Relaxed point defects in B3PAs2 (Cmc21)

Each is one defect in a periodic cell, named by the atoms that it adds and removes. Nearby atoms may have rearranged, and its site needn't be the most stable one. Unless it was free, the lattice is the bulk crystal's, which may come from another functional.

One P vacancy (As24B36P11, charge -3, atomic moments summing to 1.1 μB), loosely relaxed in r2SCAN:
71
Lattice="9.9177 0 0 0 0 -10.9591 4.9589 8.5886 -5.4795" pbc="T T T"
As 8.267 6.693 -14.369
As 11.567 6.695 -14.367
P 4.961 6.677 -14.339
B 8.328 4.735 -13.7
B 11.51 4.732 -13.701
B 6.541 7.614 -13.698
B 13.296 7.618 -13.699
B 4.962 4.856 -13.605
B 9.917 7.708 -13.607
As 3.32 1.9 -11.624
As 6.596 1.899 -11.627
P 9.92 1.935 -11.604
P 4.958 4.797 -11.608
As 8.284 4.761 -11.632
As 11.552 4.761 -11.634
As 6.587 7.661 -11.613
P 9.92 7.659 -11.61
As 13.247 7.663 -11.612
B 1.595 0.987 -10.954
B 8.324 0.989 -10.961
B 3.371 3.857 -10.956
B 6.548 3.858 -10.958
B 8.322 6.717 -10.974
B 11.514 6.714 -10.972
B 4.957 0.878 -10.859
B 9.918 3.758 -10.869
B 4.959 6.613 -10.866
P 4.959 0.94 -8.861
As 1.593 0.996 -8.867
As 8.33 0.994 -8.871
As 3.317 3.82 -8.874
As 6.607 3.825 -8.874
P 9.923 3.751 -8.874
P 4.961 6.667 -8.869
As 8.279 6.682 -8.89
As 11.557 6.681 -8.889
B 3.359 1.864 -8.218
B 6.562 1.86 -8.216
B 9.922 1.996 -8.182
B 8.353 4.717 -8.217
B 11.491 4.716 -8.215
B 6.54 7.595 -8.217
B 13.293 7.602 -8.224
B 4.962 4.853 -8.12
B 9.918 7.714 -8.13
As 3.286 1.892 -6.137
As 6.639 1.888 -6.132
As 8.306 4.733 -6.132
As 11.532 4.733 -6.13
P 4.96 4.792 -6.127
As 6.588 7.632 -6.143
P 9.915 7.647 -6.131
As 13.238 7.633 -6.147
B 3.37 3.851 -5.49
B 6.551 3.854 -5.49
B 8.315 6.716 -5.495
B 11.512 6.713 -5.492
B 4.961 0.9 -5.401
B 1.652 0.953 -5.432
B 8.272 0.954 -5.425
B 4.958 6.608 -5.377
B 9.917 3.875 -5.291
P 4.962 0.942 -3.405
As 1.638 0.968 -3.426
As 8.286 0.965 -3.428
As 3.322 3.824 -3.408
As 6.6 3.828 -3.409
P 9.919 3.809 -3.394
B 3.374 1.874 -2.742
B 6.551 1.869 -2.742
B 9.923 1.999 -2.619

One P vacancy (As24B36P11, charge -1, atomic moments summing to 1 μB), loosely relaxed in r2SCAN:
71
Lattice="9.9177 0 0 0 0 -10.9591 4.9589 8.5886 -5.4795" pbc="T T T"
As 8.276 6.693 -14.36
As 11.558 6.689 -14.364
P 4.958 6.665 -14.344
B 8.323 4.739 -13.687
B 11.505 4.734 -13.689
B 6.546 7.597 -13.693
B 13.29 7.602 -13.706
B 4.956 4.848 -13.601
B 9.92 7.71 -13.601
As 3.32 1.899 -11.616
As 6.595 1.903 -11.633
P 9.922 1.934 -11.611
P 4.958 4.791 -11.606
As 8.281 4.758 -11.619
As 11.564 4.775 -11.621
As 6.608 7.621 -11.614
P 9.928 7.659 -11.607
As 13.272 7.663 -11.628
B 1.587 0.991 -10.96
B 8.321 0.991 -10.981
B 3.372 3.856 -10.953
B 6.546 3.856 -10.957
B 8.344 6.705 -10.96
B 11.526 6.735 -10.961
B 4.961 0.883 -10.858
B 9.919 3.751 -10.868
B 4.966 6.603 -10.864
P 4.957 0.939 -8.859
As 1.624 0.966 -8.869
As 8.276 0.964 -8.902
As 3.316 3.823 -8.875
As 6.597 3.828 -8.877
P 9.911 3.794 -8.871
P 4.962 6.659 -8.87
As 8.284 6.688 -8.881
As 11.559 6.689 -8.882
B 9.896 1.979 -8.279
B 3.362 1.867 -8.214
B 6.55 1.87 -8.221
B 8.333 4.732 -8.212
B 11.496 4.725 -8.213
B 6.545 7.591 -8.212
B 13.296 7.601 -8.233
B 4.955 4.847 -8.119
B 9.921 7.713 -8.121
As 13.237 7.623 -6.155
As 3.291 1.897 -6.137
As 6.642 1.915 -6.148
As 11.529 4.731 -6.132
P 4.949 4.789 -6.125
As 8.276 4.766 -6.131
As 6.589 7.634 -6.138
P 9.916 7.655 -6.126
B 8.34 1.002 -5.471
B 3.36 3.852 -5.479
B 6.541 3.864 -5.481
B 8.316 6.734 -5.48
B 11.505 6.711 -5.487
B 1.665 0.906 -5.417
B 4.97 0.888 -5.386
B 4.954 6.606 -5.381
B 9.882 3.892 -5.29
P 4.963 0.937 -3.395
As 1.644 0.956 -3.404
As 8.303 0.975 -3.429
As 3.316 3.823 -3.399
As 6.597 3.831 -3.403
P 9.908 3.815 -3.379
B 6.556 1.87 -2.754
B 3.376 1.869 -2.734
B 9.928 1.995 -2.635

One P vacancy (As24B36P11, charge -2, atomic moments summing to 0.5 μB), relaxed in r2SCAN:
71
Lattice="9.9177 0 0 0 0 -10.9591 4.9589 8.5886 -5.4795" pbc="T T T"
As 8.276 6.688 -14.366
As 11.564 6.688 -14.367
P 4.962 6.67 -14.34
B 8.332 4.731 -13.696
B 11.506 4.728 -13.696
B 6.55 7.598 -13.69
B 13.291 7.601 -13.691
B 4.961 4.851 -13.601
B 9.921 7.707 -13.604
As 3.32 1.899 -11.624
As 6.595 1.9 -11.626
P 9.917 1.932 -11.599
P 4.958 4.798 -11.604
As 8.281 4.763 -11.625
As 11.552 4.763 -11.629
As 6.592 7.663 -11.608
P 9.919 7.661 -11.608
As 13.244 7.662 -11.608
B 1.592 0.991 -10.959
B 8.325 0.991 -10.961
B 3.369 3.857 -10.958
B 6.545 3.857 -10.957
B 8.326 6.716 -10.967
B 11.513 6.715 -10.972
B 4.959 0.877 -10.859
B 9.915 3.747 -10.87
B 4.958 6.615 -10.864
P 4.963 0.938 -8.861
As 1.637 0.967 -8.873
As 8.292 0.968 -8.874
As 3.32 3.822 -8.876
As 6.603 3.824 -8.874
P 9.922 3.793 -8.873
P 4.961 6.665 -8.868
As 8.278 6.689 -8.884
As 11.563 6.692 -8.888
B 9.925 1.985 -8.277
B 3.372 1.866 -8.211
B 6.554 1.865 -8.206
B 8.34 4.729 -8.212
B 11.504 4.731 -8.213
B 6.542 7.604 -8.221
B 13.297 7.609 -8.225
B 4.962 4.85 -8.119
B 9.92 7.716 -8.128
As 3.283 1.889 -6.133
As 6.634 1.886 -6.125
As 8.305 4.739 -6.127
As 11.531 4.737 -6.13
P 4.961 4.789 -6.123
As 6.594 7.636 -6.143
P 9.918 7.648 -6.13
As 13.24 7.631 -6.147
B 3.368 3.854 -5.488
B 6.553 3.852 -5.486
B 8.318 6.72 -5.489
B 11.515 6.714 -5.492
B 4.958 0.903 -5.397
B 1.632 0.965 -5.45
B 8.269 0.953 -5.434
B 4.959 6.607 -5.378
B 9.918 3.87 -5.298
P 4.961 0.943 -3.402
As 1.628 0.975 -3.431
As 8.29 0.971 -3.43
As 3.32 3.826 -3.406
As 6.601 3.828 -3.405
P 9.918 3.802 -3.391
B 3.369 1.871 -2.745
B 6.553 1.867 -2.743
B 9.921 1.998 -2.617

One P vacancy (As24B36P11, charge -4, atomic moments summing to 0.6 μB), loosely relaxed in r2SCAN:
71
Lattice="9.9177 0 0 0 0 -10.9591 4.9589 8.5886 -5.4795" pbc="T T T"
As 8.267 6.69 -14.381
As 11.566 6.689 -14.379
P 4.959 6.672 -14.34
B 8.33 4.739 -13.696
B 11.509 4.737 -13.695
B 6.541 7.61 -13.698
B 13.292 7.612 -13.698
B 4.963 4.849 -13.605
B 9.916 7.7 -13.61
As 3.319 1.898 -11.628
As 6.599 1.897 -11.626
P 9.917 1.937 -11.603
P 4.959 4.789 -11.607
As 8.288 4.76 -11.634
As 11.544 4.752 -11.634
As 6.59 7.653 -11.611
P 9.921 7.654 -11.614
As 13.236 7.651 -11.608
B 1.587 0.988 -10.955
B 8.333 0.985 -10.961
B 3.368 3.855 -10.951
B 6.549 3.854 -10.953
B 8.327 6.71 -10.976
B 11.506 6.699 -10.977
B 4.959 0.879 -10.858
B 9.914 3.747 -10.863
B 4.956 6.605 -10.867
P 4.961 0.937 -8.861
As 1.59 0.994 -8.868
As 8.334 0.988 -8.872
As 3.314 3.822 -8.87
As 6.609 3.821 -8.87
P 9.922 3.751 -8.869
P 4.96 6.668 -8.872
As 8.278 6.682 -8.89
As 11.56 6.684 -8.892
B 3.359 1.862 -8.217
B 6.565 1.856 -8.213
B 9.92 1.996 -8.191
B 8.355 4.72 -8.205
B 11.489 4.719 -8.205
B 6.536 7.604 -8.221
B 13.298 7.61 -8.23
B 4.963 4.852 -8.118
B 9.917 7.717 -8.131
As 13.244 7.646 -6.152
As 3.269 1.886 -6.135
As 6.663 1.881 -6.128
As 8.324 4.743 -6.117
As 11.516 4.741 -6.117
P 4.961 4.783 -6.125
As 6.58 7.642 -6.145
P 9.914 7.647 -6.134
B 3.36 3.85 -5.494
B 6.564 3.854 -5.491
B 8.304 6.727 -5.505
B 11.522 6.72 -5.503
B 1.64 0.933 -5.433
B 4.967 0.906 -5.404
B 8.28 0.924 -5.425
B 4.957 6.602 -5.377
B 9.921 3.943 -5.264
P 4.966 0.946 -3.412
As 1.624 0.975 -3.435
As 8.299 0.969 -3.437
As 3.313 3.822 -3.41
As 6.608 3.826 -3.41
P 9.921 3.829 -3.405
B 3.371 1.869 -2.746
B 6.556 1.865 -2.743
B 9.924 2.031 -2.605

One As vacancy (As23B36P12, charge -1, atomic moments summing to 1 μB), loosely relaxed in r2SCAN:
71
Lattice="9.9177 0 0 0 0 -10.9591 4.9589 8.5886 -5.4795" pbc="T T T"
As 8.282 6.689 -14.355
As 11.564 6.69 -14.357
P 4.972 6.667 -14.341
B 8.343 4.726 -13.7
B 11.509 4.728 -13.698
B 13.302 7.595 -13.699
B 4.957 4.845 -13.602
B 6.567 7.441 -13.64
B 9.921 7.704 -13.602
As 3.321 1.899 -11.619
As 6.602 1.9 -11.615
P 9.934 1.931 -11.594
P 4.959 4.793 -11.606
As 8.281 4.765 -11.619
As 11.556 4.763 -11.619
As 6.597 7.628 -11.64
As 13.244 7.63 -11.618
P 9.918 7.655 -11.608
B 1.604 1.01 -11.065
B 8.345 0.999 -10.952
B 3.371 3.857 -10.96
B 6.546 3.858 -10.96
B 8.327 6.729 -10.957
B 11.507 6.723 -10.961
B 4.958 0.88 -10.864
B 9.918 3.742 -10.851
B 4.962 6.609 -10.854
P 4.933 0.922 -8.877
As 8.327 0.959 -8.876
As 3.3 3.799 -8.888
As 6.594 3.821 -8.88
P 9.914 3.798 -8.858
P 4.957 6.658 -8.86
As 8.273 6.701 -8.878
As 11.557 6.688 -8.88
B 3.422 1.893 -8.211
B 6.545 1.855 -8.227
B 11.502 4.732 -8.219
B 8.324 4.751 -8.222
B 6.547 7.598 -8.208
B 13.289 7.595 -8.214
B 4.951 4.841 -8.124
B 9.918 7.711 -8.119
B 9.781 2.084 -8.043
As 3.303 1.891 -6.176
As 6.592 1.9 -6.15
P 9.906 1.947 -6.135
P 4.957 4.79 -6.129
As 8.276 4.769 -6.141
As 11.552 4.765 -6.143
As 6.599 7.643 -6.113
As 13.244 7.629 -6.134
P 9.918 7.655 -6.124
B 1.573 0.997 -5.492
B 8.327 1 -5.476
B 3.364 3.85 -5.488
B 6.544 3.855 -5.481
B 8.329 6.725 -5.472
B 11.507 6.722 -5.478
B 4.949 0.882 -5.39
B 9.915 3.75 -5.372
B 4.962 6.604 -5.374
P 4.958 0.935 -3.393
As 1.634 0.964 -3.416
As 8.281 0.962 -3.4
As 3.319 3.817 -3.411
As 6.601 3.827 -3.399
P 9.924 3.796 -3.384
B 3.375 1.867 -2.749
B 6.546 1.865 -2.738
B 9.919 1.987 -2.643

One As vacancy (As23B36P12, charge -2, atomic moments summing to 0.5 μB), loosely relaxed in r2SCAN:
71
Lattice="9.9177 0 0 0 0 -10.9591 4.9589 8.5886 -5.4795" pbc="T T T"
As 8.26 6.713 -14.361
As 11.557 6.687 -14.362
P 4.974 6.67 -14.349
B 8.342 4.741 -13.711
B 11.503 4.723 -13.698
B 6.545 7.469 -13.661
B 13.298 7.593 -13.711
B 4.944 4.85 -13.612
B 9.915 7.708 -13.603
As 6.594 7.64 -11.659
As 3.278 1.876 -11.582
As 6.597 1.897 -11.617
P 9.949 1.909 -11.583
P 4.954 4.793 -11.616
As 8.283 4.765 -11.626
As 11.551 4.755 -11.615
As 13.239 7.627 -11.629
P 9.913 7.656 -11.607
B 1.574 0.995 -10.98
B 8.343 1 -10.952
B 3.373 3.849 -10.958
B 6.544 3.859 -10.968
B 8.321 6.73 -10.962
B 11.503 6.719 -10.964
B 4.949 0.883 -10.857
B 9.913 3.727 -10.852
B 4.962 6.612 -10.867
P 4.948 0.934 -8.866
As 8.344 0.965 -8.876
As 3.31 3.801 -8.884
As 6.602 3.817 -8.886
P 9.922 3.769 -8.857
P 4.965 6.661 -8.871
As 8.267 6.703 -8.88
As 11.555 6.684 -8.881
B 6.564 1.839 -8.241
B 3.509 1.939 -8.161
B 8.337 4.747 -8.235
B 11.502 4.723 -8.222
B 6.54 7.594 -8.207
B 13.293 7.594 -8.222
B 9.811 2.055 -8.057
B 4.955 4.847 -8.134
B 9.917 7.71 -8.119
As 3.314 1.895 -6.158
As 6.598 1.895 -6.159
As 8.279 4.772 -6.152
P 9.915 1.936 -6.15
P 4.955 4.791 -6.135
As 11.552 4.763 -6.144
As 13.243 7.63 -6.138
As 6.589 7.671 -6.109
P 9.909 7.658 -6.122
B 1.579 1.005 -5.474
B 8.332 0.994 -5.484
B 3.367 3.853 -5.48
B 6.546 3.854 -5.493
B 8.316 6.729 -5.48
B 11.503 6.723 -5.484
B 4.956 0.88 -5.379
B 9.915 3.745 -5.38
B 4.964 6.602 -5.381
P 4.957 0.938 -3.384
As 1.63 0.966 -3.393
As 8.282 0.965 -3.406
As 3.315 3.809 -3.404
As 6.599 3.835 -3.408
P 9.918 3.792 -3.389
B 3.372 1.862 -2.725
B 6.547 1.872 -2.742
B 9.906 1.992 -2.632

One As vacancy (As23B36P12, charge -4, atomic moments summing to 0.5 μB), relaxed in r2SCAN:
71
Lattice="9.9177 0 0 0 0 -10.9591 4.9589 8.5886 -5.4795" pbc="T T T"
As 11.564 6.687 -14.358
P 4.993 6.663 -14.324
As 8.247 6.701 -14.348
B 8.357 4.731 -13.722
B 11.502 4.718 -13.699
B 13.312 7.595 -13.715
B 4.938 4.853 -13.612
B 6.555 7.404 -13.628
B 9.905 7.703 -13.61
As 6.593 7.641 -11.672
As 3.272 1.872 -11.6
As 6.604 1.898 -11.618
P 9.967 1.91 -11.584
P 4.96 4.802 -11.624
As 8.285 4.774 -11.634
As 11.549 4.755 -11.614
As 13.248 7.63 -11.628
P 9.909 7.656 -11.612
B 1.586 1.009 -10.968
B 3.377 3.848 -10.962
B 6.548 3.864 -10.97
B 8.318 6.744 -10.957
B 11.503 6.723 -10.965
B 4.949 0.884 -10.862
B 8.36 1.003 -10.949
B 4.969 6.618 -10.858
B 9.915 3.727 -10.841
P 4.927 0.931 -8.87
As 8.363 0.977 -8.863
As 3.301 3.783 -8.886
As 6.607 3.812 -8.887
P 4.965 6.656 -8.863
As 8.259 6.716 -8.877
As 11.556 6.685 -8.879
P 9.905 3.768 -8.841
B 6.562 1.822 -8.256
B 3.461 1.91 -8.186
B 11.493 4.72 -8.23
B 8.342 4.76 -8.242
B 6.535 7.586 -8.198
B 13.297 7.598 -8.21
B 4.947 4.839 -8.135
B 9.916 7.717 -8.119
B 9.753 2.105 -8.017
As 3.3 1.893 -6.175
As 6.61 1.896 -6.173
P 9.911 1.952 -6.16
As 8.29 4.775 -6.157
P 4.959 4.796 -6.135
As 11.551 4.76 -6.15
As 13.25 7.636 -6.127
As 6.592 7.691 -6.096
P 9.908 7.661 -6.122
B 1.57 1.024 -5.46
B 8.34 0.997 -5.481
B 3.37 3.85 -5.493
B 6.552 3.854 -5.497
B 8.317 6.737 -5.473
B 11.503 6.72 -5.484
B 4.956 0.884 -5.391
B 9.921 3.742 -5.372
B 4.972 6.607 -5.365
P 4.956 0.939 -3.395
As 1.625 0.961 -3.402
As 8.285 0.962 -3.406
As 3.31 3.79 -3.416
As 6.602 3.838 -3.408
P 9.926 3.782 -3.393
B 3.368 1.85 -2.742
B 6.547 1.873 -2.746
B 9.911 1.99 -2.631

One B vacancy (As24B35P12, charge -3), loosely relaxed in r2SCAN:
71
Lattice="9.9177 0 0 0 0 -10.9591 4.9589 8.5886 -5.4795" pbc="T T T"
P 4.977 6.671 -14.352
As 8.268 6.698 -14.372
As 11.56 6.688 -14.366
B 8.336 4.743 -13.699
B 11.51 4.726 -13.696
B 6.548 7.628 -13.682
B 13.297 7.598 -13.71
B 4.962 4.859 -13.597
B 9.918 7.712 -13.607
As 3.225 1.858 -11.596
As 6.578 1.889 -11.609
P 9.937 1.925 -11.616
P 4.962 4.802 -11.602
As 8.284 4.779 -11.614
As 11.561 4.751 -11.612
As 6.596 7.643 -11.617
As 13.243 7.625 -11.625
P 9.916 7.655 -11.607
B 8.337 1.034 -10.985
B 3.397 3.843 -10.977
B 6.548 3.86 -10.965
B 8.322 6.733 -10.955
B 11.506 6.716 -10.965
B 4.935 0.902 -10.878
B 9.901 3.728 -10.877
B 4.97 6.61 -10.854
As 1.642 0.969 -8.981
P 4.947 0.942 -8.876
As 8.302 0.972 -8.895
As 3.33 3.805 -8.889
As 6.602 3.825 -8.882
P 9.922 3.777 -8.871
P 4.971 6.656 -8.861
As 8.278 6.687 -8.878
As 11.561 6.686 -8.879
B 3.353 1.852 -8.201
B 6.551 1.858 -8.228
B 8.344 4.726 -8.221
B 11.511 4.719 -8.226
B 6.551 7.569 -8.199
B 13.3 7.593 -8.216
B 9.949 1.969 -8.103
B 4.957 4.842 -8.117
B 9.92 7.711 -8.118
As 3.318 1.897 -6.137
As 6.598 1.897 -6.146
P 9.928 1.924 -6.125
P 4.957 4.792 -6.124
As 8.291 4.759 -6.139
As 11.56 4.759 -6.145
As 13.256 7.636 -6.132
As 6.604 7.708 -6.117
P 9.907 7.66 -6.12
B 1.589 0.992 -5.463
B 8.334 0.994 -5.479
B 3.377 3.849 -5.478
B 6.55 3.853 -5.482
B 8.311 6.706 -5.503
B 11.508 6.725 -5.492
B 4.962 0.878 -5.375
B 9.923 3.73 -5.38
B 4.986 6.596 -5.395
P 4.957 0.942 -3.382
As 1.643 0.953 -3.393
As 8.284 0.964 -3.4
As 3.329 3.815 -3.397
As 6.601 3.828 -3.396
P 9.919 3.795 -3.389
B 3.389 1.873 -2.722
B 6.546 1.864 -2.731
B 9.903 1.995 -2.628

One B vacancy (As24B35P12, charge -2, atomic moments summing to 0.6 μB), loosely relaxed in r2SCAN:
71
Lattice="9.9177 0 0 0 0 -10.9591 4.9589 8.5886 -5.4795" pbc="T T T"
P 4.978 6.671 -14.351
As 8.269 6.694 -14.371
As 11.563 6.69 -14.365
B 8.332 4.742 -13.698
B 11.508 4.732 -13.697
B 6.552 7.625 -13.685
B 13.3 7.596 -13.708
B 4.963 4.855 -13.598
B 9.918 7.707 -13.608
As 3.267 1.865 -11.621
As 6.582 1.899 -11.616
P 9.909 1.965 -11.633
P 4.954 4.79 -11.605
As 8.274 4.784 -11.617
As 11.55 4.762 -11.616
As 6.595 7.637 -11.621
As 13.242 7.627 -11.626
P 9.916 7.655 -11.612
B 8.352 1.009 -10.965
B 3.367 3.838 -10.962
B 6.542 3.859 -10.961
B 8.324 6.733 -10.958
B 11.505 6.722 -10.963
B 4.931 0.878 -10.864
B 9.896 3.746 -10.865
B 4.957 6.603 -10.854
As 1.637 0.971 -8.972
P 4.947 0.937 -8.867
As 8.303 0.97 -8.884
As 3.325 3.806 -8.88
As 6.6 3.824 -8.881
P 9.918 3.782 -8.863
P 4.968 6.655 -8.863
As 8.281 6.682 -8.883
As 11.563 6.686 -8.88
B 3.354 1.854 -8.198
B 6.551 1.86 -8.226
B 8.339 4.727 -8.219
B 11.51 4.724 -8.224
B 6.558 7.564 -8.208
B 13.3 7.594 -8.216
B 9.949 1.974 -8.099
B 4.958 4.841 -8.117
B 9.922 7.706 -8.119
As 3.322 1.897 -6.134
As 6.598 1.896 -6.144
P 9.927 1.927 -6.121
P 4.967 4.798 -6.124
As 8.293 4.752 -6.139
As 11.561 4.761 -6.144
P 9.917 7.648 -6.124
As 13.263 7.631 -6.134
As 6.632 7.694 -6.136
B 1.585 0.99 -5.464
B 8.333 0.993 -5.476
B 3.377 3.854 -5.475
B 6.552 3.852 -5.483
B 8.321 6.7 -5.498
B 11.516 6.724 -5.489
B 4.96 0.876 -5.375
B 9.926 3.733 -5.38
B 4.996 6.611 -5.392
As 1.633 0.95 -3.397
P 4.957 0.934 -3.382
As 8.279 0.962 -3.4
As 3.325 3.822 -3.398
As 6.6 3.828 -3.401
P 9.917 3.803 -3.39
B 3.381 1.872 -2.732
B 6.544 1.867 -2.733
B 9.9 2.002 -2.637

One interstitial P atom (As24B36P13, charge +1), loosely relaxed in r2SCAN:
73
Lattice="9.9177 0 0 0 0 -10.9591 4.9589 8.5886 -5.4795" pbc="T T T"
As 8.302 6.687 -14.364
As 11.549 6.683 -14.359
P 4.925 6.571 -14.341
B 8.348 4.738 -13.696
B 11.513 4.727 -13.697
B 13.276 7.584 -13.694
B 4.954 4.802 -13.6
B 6.544 7.402 -13.618
B 9.92 7.727 -13.596
As 6.616 1.931 -11.643
P 9.817 1.93 -11.635
As 3.585 2.007 -11.611
As 8.321 4.777 -11.618
As 11.589 4.77 -11.622
P 5.037 4.866 -11.615
As 6.625 7.621 -11.583
As 13.25 7.633 -11.616
P 9.934 7.666 -11.608
B 8.273 1 -10.96
B 6.588 3.885 -10.957
B 11.521 6.729 -10.957
B 5.069 0.864 -10.855
B 9.949 3.732 -10.861
B 3.482 3.993 -10.95
B 8.363 6.724 -10.946
B 1.166 0.744 -10.847
B 4.992 6.651 -10.842
P 2.22 2.109 -9.809
As 1.007 0.527 -8.895
P 5.013 0.95 -8.889
As 8.175 0.979 -8.879
P 9.983 3.785 -8.876
As 6.655 3.859 -8.876
P 5.011 6.728 -8.856
As 8.318 6.693 -8.877
As 11.573 6.712 -8.878
As 3.497 4.043 -8.842
B 3.52 2.022 -8.357
B 6.52 1.907 -8.197
B 8.396 4.736 -8.215
B 11.561 4.76 -8.21
B 6.591 7.632 -8.234
B 13.309 7.61 -8.212
B 9.779 1.998 -8.066
B 5.101 4.963 -8.079
B 9.935 7.729 -8.122
As 3.293 1.906 -6.237
As 6.601 7.557 -6.166
As 6.588 1.916 -6.134
P 9.89 1.932 -6.101
P 4.977 4.782 -6.114
As 8.301 4.768 -6.139
As 11.568 4.764 -6.136
As 13.239 7.621 -6.133
P 9.944 7.657 -6.133
B 1.59 1.006 -5.512
B 8.311 0.995 -5.47
B 3.378 3.835 -5.508
B 6.565 3.865 -5.472
B 8.353 6.73 -5.476
B 11.515 6.71 -5.477
B 4.939 0.896 -5.41
B 9.926 3.747 -5.373
B 4.951 6.564 -5.374
P 4.952 0.95 -3.394
As 1.648 0.984 -3.398
As 8.272 0.963 -3.406
As 3.32 3.812 -3.41
As 6.615 3.834 -3.404
P 9.924 3.801 -3.382
B 6.548 1.882 -2.755
B 3.358 1.878 -2.739
B 9.904 1.983 -2.657

One interstitial P atom (As24B36P13, charge +3), loosely relaxed in r2SCAN:
73
Lattice="9.9177 0 0 0 0 -10.9591 4.9589 8.5886 -5.4795" pbc="T T T"
As 8.273 6.698 -14.365
As 11.565 6.7 -14.366
P 4.962 6.654 -14.342
B 8.33 4.735 -13.762
B 11.511 4.735 -13.761
B 6.545 7.59 -13.701
B 13.297 7.593 -13.704
B 4.962 4.845 -13.596
B 9.917 7.716 -13.633
As 8.158 4.684 -11.713
As 11.677 4.684 -11.718
P 9.913 7.787 -11.662
As 3.322 1.882 -11.618
As 6.594 1.881 -11.618
P 9.918 1.886 -11.624
P 4.961 4.788 -11.607
As 6.556 7.641 -11.635
As 13.274 7.64 -11.636
B 11.507 6.758 -10.95
B 1.59 0.997 -10.945
B 8.322 0.993 -10.943
B 3.426 3.82 -10.917
B 6.492 3.819 -10.918
B 8.324 6.761 -10.949
B 4.959 0.879 -10.846
B 9.915 3.695 -10.829
B 4.955 6.59 -10.839
P 9.922 5.68 -10.375
As 1.643 0.959 -8.87
P 4.959 0.951 -8.865
As 8.278 0.957 -8.871
As 3.339 3.817 -8.861
As 6.584 3.815 -8.859
P 4.959 6.661 -8.852
P 9.922 3.742 -8.787
As 8.229 6.722 -8.792
As 11.611 6.723 -8.784
B 3.372 1.865 -8.212
B 6.55 1.861 -8.208
B 8.311 4.714 -8.202
B 11.532 4.709 -8.201
B 6.498 7.63 -8.191
B 13.341 7.631 -8.187
B 9.921 1.931 -8.088
B 4.962 4.852 -8.107
B 9.919 7.737 -8.094
As 3.314 1.916 -6.142
As 6.604 1.918 -6.138
P 9.915 1.908 -6.114
P 4.961 4.797 -6.124
As 8.277 4.766 -6.122
As 11.561 4.76 -6.127
As 6.586 7.632 -6.122
As 13.247 7.626 -6.114
P 9.918 7.661 -6.103
B 1.598 0.991 -5.467
B 8.32 0.997 -5.46
B 3.38 3.863 -5.482
B 6.543 3.864 -5.482
B 8.326 6.728 -5.48
B 11.506 6.722 -5.479
B 4.958 0.944 -5.357
B 9.915 3.735 -5.387
B 4.959 6.603 -5.369
As 1.639 0.977 -3.397
P 4.96 0.954 -3.372
As 8.285 0.978 -3.393
As 3.338 3.82 -3.411
As 6.585 3.822 -3.409
P 9.919 3.794 -3.402
B 3.369 1.874 -2.733
B 6.552 1.873 -2.731
B 9.923 1.992 -2.649

One interstitial P atom (As24B36P13, charge -1), loosely relaxed in r2SCAN:
73
Lattice="9.9177 0 0 0 0 -10.9591 4.9589 8.5886 -5.4795" pbc="T T T"
As 8.276 6.706 -14.373
As 11.558 6.725 -14.364
P 4.951 6.673 -14.303
B 8.326 4.74 -13.735
B 11.502 4.747 -13.73
B 6.543 7.608 -13.664
B 13.283 7.62 -13.66
B 4.95 4.848 -13.585
B 9.912 7.717 -13.588
As 8.294 4.718 -11.67
As 11.538 4.746 -11.665
As 3.319 1.905 -11.604
As 6.585 1.905 -11.6
P 9.921 1.942 -11.624
P 4.945 4.754 -11.588
As 6.691 7.452 -11.584
As 13.154 7.505 -11.587
P 9.916 7.643 -11.597
B 1.581 0.992 -10.984
B 8.338 1.023 -10.963
B 6.549 3.846 -10.954
B 9.92 3.76 -10.975
B 8.401 6.613 -10.955
B 11.45 6.642 -10.954
B 3.346 3.847 -10.944
B 4.944 0.901 -10.836
B 4.952 6.543 -10.835
P 9.899 3.936 -9.041
As 1.603 0.988 -8.912
As 8.27 1.003 -8.876
As 3.296 3.834 -8.857
As 6.59 3.838 -8.873
As 8.278 6.699 -8.886
As 11.554 6.713 -8.884
P 4.937 0.948 -8.843
P 4.951 6.654 -8.846
B 9.888 2.182 -8.371
B 3.331 1.869 -8.199
B 6.532 1.878 -8.206
B 8.318 4.77 -8.248
B 11.493 4.781 -8.228
B 6.542 7.568 -8.177
B 13.29 7.597 -8.187
B 4.947 4.846 -8.103
B 9.915 7.727 -8.118
P 10.441 2.679 -6.646
As 8.239 4.843 -6.164
P 9.916 0.846 -6.072
As 3.24 1.87 -6.114
As 6.618 1.885 -6.127
P 4.945 4.78 -6.109
As 11.587 4.941 -6.127
As 6.581 7.633 -6.117
P 9.911 7.698 -6.122
As 13.263 7.673 -6.116
B 3.34 3.867 -5.472
B 6.548 3.854 -5.481
B 8.313 6.775 -5.48
B 11.53 6.85 -5.464
B 4.954 0.889 -5.379
B 9.903 3.996 -5.409
B 1.719 0.69 -5.279
B 8.199 0.821 -5.334
B 4.953 6.604 -5.342
P 4.958 0.949 -3.386
As 3.313 3.83 -3.401
As 6.591 3.83 -3.404
P 9.92 3.813 -3.433
As 1.671 0.923 -3.306
As 8.247 0.952 -3.333
B 3.383 1.876 -2.71
B 6.528 1.878 -2.706
B 9.919 1.989 -2.671
